Relaxed surfaces of SrYBi3Nb2O11Te (P21)

Miller indices refer to the conventional cell with roughly a = 5.6 Å, b = 5.6 Å, c = 18.8 Å, beta = 90.2°. A slab's termination, or an adsorbate's site, needn't be the most stable one. Unless it was free, the lattice is the bulk crystal's, which may come from another functional.

A (001) slab (6 Bi, 4 Nb, 22 O, 2 Sr, 2 Te and 2 Y atoms), relaxed in r2SCAN:
38
Lattice="5.5695 0 0 0 5.597 0 0 0 34.3009" pbc="T T F"
Te 4.509 2.065 7.537
Bi 4.308 5.342 9.317
Bi 1.533 2.339 9.531
O 2.817 0.73 10.572
O 0.139 0.933 10.616
O 0.177 3.819 10.596
O 2.76 3.483 11.176
Y 4.4 2.241 11.871
Bi 1.444 4.956 11.963
O 3.925 0.532 13.227
O 0.355 3.124 13.246
Nb 3.596 0.266 15.033
O 2.08 4.673 14.972
O 2.263 1.874 15.092
Nb 0.788 3.044 15.104
O 5.026 1.715 15.499
O 4.877 4.52 15.468
Sr 0.787 0.25 17.142
O 1.04 3.223 17.144
O 3.299 0.425 17.157
Sr 3.553 3.048 17.159
O 5.032 1.721 18.833
O 4.883 4.513 18.802
Nb 3.552 0.246 19.197
O 2.077 4.672 19.209
O 2.259 1.875 19.329
Nb 0.743 3.064 19.268
O 3.984 0.325 21.055
O 0.415 3.331 21.074
Bi 2.896 2.157 22.338
Y 5.509 5.04 22.43
O 1.58 0.684 23.124
O 4.162 1.02 23.705
O 1.522 3.528 23.729
O 4.2 3.731 23.685
Bi 2.807 5.138 24.77
Bi 0.032 2.544 24.984
Te 5.4 4.863 26.764
